Relaxed structures: P21/m ZrS3(001) on R-3m RbHoS2(10-14)

6 cells of ZrS3(001) on 3 of RbHoS2(10-14), with [1-20] along [20-2-1]; the film is strained by +0.0% and −4.2% in the plane and +1.5% along its normal. The learned potential PET-MAD placed the film on the substrate, for up to three pairs of terminations. DFT then relaxed up to 6 Å on each side of the interface, with the rest of the substrate held and the rest of the film rigid, and the same atoms of each slab alone.

The interface (21 Ho, 21 Rb, 150 S and 36 Zr atoms), relaxed in r2SCAN+rVV10:
228
Lattice="0 8.9111 0 -12.0674 0 0 0 0 60.48" pbc="T T F"
S -10.054 0.568 7.432
S -6.032 0.568 7.432
S -2.009 0.568 7.432
Rb -12.062 6.814 7.385
Rb -8.039 6.814 7.385
Rb -4.017 6.814 7.385
Ho -8.045 2.296 7.871
Ho -4.023 2.296 7.871
Ho 0 2.296 7.871
S -10.055 4.207 7.859
S -6.033 4.207 7.859
S -2.01 4.207 7.859
S -8.044 2.391 10.514
S -4.022 2.391 10.514
S 0 2.391 10.514
Ho -10.057 4.304 10.62
Ho -6.034 4.304 10.62
Ho -2.012 4.304 10.62
Rb -10.054 8.681 10.613
Rb -6.032 8.681 10.613
Rb -2.009 8.681 10.613
S -8.045 6.141 10.833
S -4.023 6.141 10.833
S 0 6.141 10.833
S -10.056 4.248 13.405
S -6.034 4.248 13.405
S -2.011 4.248 13.405
Rb -8.045 1.648 13.632
Rb -4.022 1.648 13.632
Rb 0 1.648 13.632
Ho -8.045 6.104 13.632
Ho -4.022 6.104 13.632
Ho 0 6.104 13.632
S -10.056 7.959 13.86
S -6.034 7.959 13.86
S -2.011 7.959 13.86
S -8.045 6.064 16.378
S -4.022 6.064 16.378
S 0 6.064 16.378
Rb -10.056 3.464 16.605
Rb -6.034 3.464 16.605
Rb -2.011 3.464 16.605
Ho -10.056 7.919 16.605
Ho -6.034 7.919 16.605
Ho -2.011 7.919 16.605
S -8.045 0.863 16.833
S -4.022 0.863 16.833
S 0 0.863 16.833
S -10.056 7.88 19.35
S -6.034 7.88 19.35
S -2.011 7.88 19.35
Ho -8.045 0.824 19.578
Ho -4.022 0.824 19.578
Ho 0 0.824 19.578
Rb -8.045 5.28 19.578
Rb -4.022 5.28 19.578
Rb 0 5.28 19.578
S -10.056 2.679 19.806
S -6.034 2.679 19.806
S -2.011 2.679 19.806
S -8.041 0.782 22.344
S -4.023 0.784 22.345
S -12.066 0.782 22.355
Ho -10.053 2.603 22.567
Ho -6.034 2.614 22.564
Ho -2.01 2.605 22.564
Rb -10.06 7.133 22.559
Rb -6.026 7.125 22.552
Rb -2.008 7.134 22.575
S -12.066 4.496 22.695
S -8.046 4.5 22.705
S -4.017 4.493 22.712
S -10.049 2.686 25.312
S -6.045 2.684 25.308
S -1.997 2.685 25.31
Ho -12.066 4.563 25.306
Ho -8.043 4.573 25.333
Ho -4.021 4.552 25.345
Rb -8.062 0.043 25.689
Rb -4.003 0.115 25.695
S -10.066 6.295 25.705
S -6.019 6.3 25.698
S -2.014 6.294 25.735
Rb -12.065 0.087 25.86
S -3.797 4.069 28.728
S -0.162 2.125 28.829
S -8.207 5.054 28.768
S -11.859 6.971 28.849
S -1.889 0.976 28.914
S -7.832 1.059 28.865
S -4.191 8.023 28.862
S -10.132 8.115 28.923
S -6.085 2.168 28.976
S -9.951 3.956 28.971
S -2.06 5.16 29.012
S -5.939 6.924 29.013
Zr -12.041 0.09 30.474
Zr -6.005 0.088 30.507
Zr -8.018 3.072 30.484
Zr -2 3.062 30.463
Zr -10.024 6.041 30.467
Zr -4.005 6.028 30.493
S -10.032 1.579 31.42
S -3.996 1.58 31.424
S -12.044 4.548 31.422
S -6.01 4.546 31.421
S -8.023 7.52 31.428
S -1.989 7.522 31.423
S -7.024 1.582 32.383
S -0.979 1.585 32.36
S -2.994 4.533 32.372
S -9.025 4.559 32.368
S -11.04 7.516 32.366
S -4.995 7.519 32.392
Zr -9.027 0.093 33.315
Zr -2.993 0.093 33.315
Zr -11.038 3.063 33.315
Zr -5.004 3.063 33.315
Zr -7.015 6.034 33.315
Zr -0.982 6.034 33.315
S -10.882 1.004 34.905
S -4.848 1.004 34.905
S -9.176 2.163 34.893
S -3.142 2.163 34.893
S -6.859 3.974 34.905
S -0.826 3.974 34.905
S -11.187 5.134 34.893
S -5.154 5.134 34.893
S -8.871 6.944 34.905
S -2.837 6.944 34.905
S -7.165 8.104 34.893
S -1.131 8.104 34.893
S -8.783 0.314 37.989
S -2.75 0.314 37.989
S -7.083 1.48 37.969
S -1.049 1.48 37.969
S -10.795 3.285 37.989
S -4.761 3.285 37.989
S -9.094 4.45 37.969
S -3.06 4.45 37.969
S -6.772 6.255 37.989
S -0.738 6.255 37.989
S -11.105 7.42 37.969
S -5.072 7.42 37.969
Zr -8.931 2.387 39.563
Zr -2.897 2.387 39.563
Zr -10.942 5.357 39.563
Zr -4.908 5.357 39.563
Zr -6.919 8.328 39.563
Zr -0.886 8.328 39.563
S -10.943 0.903 40.5
S -4.909 0.903 40.5
S -6.92 3.874 40.5
S -0.887 3.874 40.5
S -8.932 6.844 40.5
S -2.898 6.844 40.5
S -7.925 0.904 41.453
S -1.891 0.904 41.453
S -9.936 3.874 41.453
S -3.902 3.874 41.453
S -11.947 6.844 41.453
S -5.913 6.844 41.453
Zr -11.949 2.39 42.39
Zr -5.916 2.39 42.39
Zr -7.927 5.36 42.39
Zr -1.893 5.36 42.39
Zr -9.938 8.331 42.39
Zr -3.905 8.331 42.39
S -11.794 0.331 43.981
S -5.76 0.331 43.981
S -10.088 1.49 43.969
S -4.054 1.49 43.969
S -7.771 3.301 43.981
S -1.737 3.301 43.981
S -6.065 4.46 43.969
S -0.032 4.46 43.969
S -9.782 6.271 43.981
S -3.749 6.271 43.981
S -8.076 7.431 43.969
S -2.043 7.431 43.969
S -7.994 0.807 47.044
S -1.961 0.807 47.044
S -10.006 3.777 47.044
S -3.972 3.777 47.044
S -12.017 6.747 47.044
S -5.983 6.747 47.044
S -11.706 2.612 47.065
S -5.673 2.612 47.065
S -7.684 5.582 47.065
S -1.65 5.582 47.065
S -9.695 8.552 47.065
S -3.661 8.552 47.065
Zr -9.842 1.714 48.639
Zr -3.808 1.714 48.639
Zr -11.854 4.684 48.639
Zr -5.82 4.684 48.639
Zr -7.831 7.655 48.639
Zr -1.797 7.655 48.639
S -11.852 0.226 49.584
S -5.819 0.226 49.584
S -7.83 3.196 49.584
S -1.796 3.196 49.584
S -9.841 6.167 49.584
S -3.807 6.167 49.584
S -8.835 0.229 50.519
S -2.802 0.229 50.519
S -10.847 3.2 50.519
S -4.813 3.2 50.519
S -6.824 6.17 50.519
S -0.79 6.17 50.519
Zr -6.826 1.714 51.47
Zr -0.792 1.714 51.47
Zr -8.837 4.684 51.47
Zr -2.803 4.684 51.47
Zr -10.848 7.654 51.47
Zr -4.815 7.654 51.47
S -10.998 0.808 53.054
S -4.965 0.808 53.054
S -8.684 2.62 53.061
S -2.65 2.62 53.061
S -6.976 3.778 53.054
S -0.942 3.778 53.054
S -10.695 5.59 53.061
S -4.661 5.59 53.061
S -8.987 6.749 53.054
S -2.954 6.749 53.054
S -6.673 8.56 53.061
S -0.639 8.56 53.061

The strained slab of P21/m ZrS3(001) alone (108 S and 36 Zr atoms), relaxed in r2SCAN+rVV10:
144
Lattice="0 8.9111 0 -12.0674 0 0 0 0 38.4" pbc="T T F"
S -7.878 1.012 7.121
S -1.844 1.012 7.121
S -6.151 2.155 7.123
S -0.117 2.155 7.123
S -9.889 3.982 7.121
S -3.855 3.982 7.121
S -8.162 5.125 7.123
S -2.128 5.125 7.123
S -11.9 6.952 7.121
S -5.867 6.952 7.121
S -10.173 8.096 7.123
S -4.14 8.095 7.123
Zr -12.043 0.097 8.704
Zr -6.01 0.097 8.705
Zr -8.021 3.068 8.705
Zr -1.987 3.068 8.705
Zr -10.032 6.038 8.705
Zr -3.998 6.038 8.705
S -10.032 1.582 9.647
S -3.998 1.582 9.647
S -12.043 4.553 9.647
S -6.01 4.553 9.647
S -8.021 7.523 9.647
S -1.987 7.523 9.647
S -7.015 1.582 10.596
S -0.981 1.582 10.596
S -9.026 4.552 10.596
S -2.993 4.552 10.596
S -11.037 7.523 10.596
S -5.004 7.523 10.596
Zr -9.026 0.097 11.537
Zr -2.993 0.097 11.537
Zr -11.038 3.067 11.537
Zr -5.004 3.067 11.537
Zr -7.015 6.037 11.537
Zr -0.982 6.037 11.537
S -10.882 1.008 13.127
S -4.848 1.008 13.127
S -9.176 2.167 13.116
S -3.142 2.167 13.116
S -6.859 3.978 13.127
S -0.826 3.978 13.127
S -11.187 5.138 13.116
S -5.153 5.138 13.116
S -8.871 6.948 13.127
S -2.837 6.948 13.127
S -7.165 8.108 13.116
S -1.131 8.108 13.116
S -8.783 0.318 16.212
S -2.75 0.318 16.212
S -7.083 1.484 16.191
S -1.049 1.484 16.191
S -10.794 3.289 16.212
S -4.761 3.289 16.212
S -9.094 4.454 16.191
S -3.06 4.454 16.191
S -6.772 6.259 16.212
S -0.738 6.259 16.212
S -11.105 7.424 16.191
S -5.071 7.424 16.191
Zr -8.93 2.391 17.786
Zr -2.897 2.391 17.786
Zr -10.942 5.361 17.786
Zr -4.908 5.361 17.786
Zr -6.919 8.332 17.786
Zr -0.885 8.332 17.786
S -10.943 0.907 18.722
S -4.909 0.907 18.722
S -6.92 3.878 18.722
S -0.886 3.878 18.722
S -8.931 6.848 18.722
S -2.898 6.848 18.722
S -7.924 0.907 19.675
S -1.891 0.907 19.675
S -9.936 3.878 19.675
S -3.902 3.878 19.675
S -11.947 6.848 19.675
S -5.913 6.848 19.675
Zr -11.949 2.394 20.613
Zr -5.916 2.394 20.613
Zr -7.927 5.364 20.613
Zr -1.893 5.364 20.613
Zr -9.938 8.335 20.613
Zr -3.904 8.335 20.613
S -11.793 0.335 22.203
S -5.76 0.335 22.203
S -10.088 1.494 22.191
S -4.054 1.494 22.191
S -7.771 3.305 22.203
S -1.737 3.305 22.203
S -6.065 4.464 22.191
S -0.031 4.464 22.191
S -9.782 6.275 22.203
S -3.749 6.275 22.203
S -8.076 7.435 22.191
S -2.043 7.435 22.191
S -7.994 0.81 25.267
S -1.961 0.81 25.267
S -11.706 2.615 25.288
S -5.673 2.615 25.288
S -10.006 3.781 25.267
S -3.972 3.781 25.267
S -7.684 5.586 25.288
S -1.65 5.586 25.288
S -12.017 6.751 25.267
S -5.983 6.751 25.267
S -9.695 8.556 25.288
S -3.661 8.556 25.288
Zr -9.842 1.718 26.862
Zr -3.808 1.718 26.862
Zr -11.853 4.688 26.862
Zr -5.82 4.688 26.862
Zr -7.831 7.659 26.862
Zr -1.797 7.659 26.862
S -11.852 0.23 27.806
S -5.818 0.23 27.806
S -7.83 3.2 27.806
S -1.796 3.2 27.806
S -9.841 6.171 27.806
S -3.807 6.171 27.806
S -8.835 0.233 28.741
S -2.802 0.233 28.741
S -10.847 3.203 28.741
S -4.813 3.203 28.741
S -6.824 6.174 28.741
S -0.79 6.174 28.741
Zr -6.826 1.717 29.692
Zr -0.792 1.717 29.692
Zr -8.837 4.688 29.692
Zr -2.803 4.688 29.692
Zr -10.848 7.658 29.692
Zr -4.815 7.658 29.692
S -10.998 0.812 31.276
S -4.965 0.812 31.276
S -8.684 2.624 31.283
S -2.65 2.624 31.283
S -6.976 3.782 31.276
S -0.942 3.782 31.276
S -10.695 5.594 31.283
S -4.661 5.594 31.283
S -8.987 6.753 31.276
S -2.953 6.753 31.276
S -6.673 8.564 31.283
S -0.639 8.564 31.283
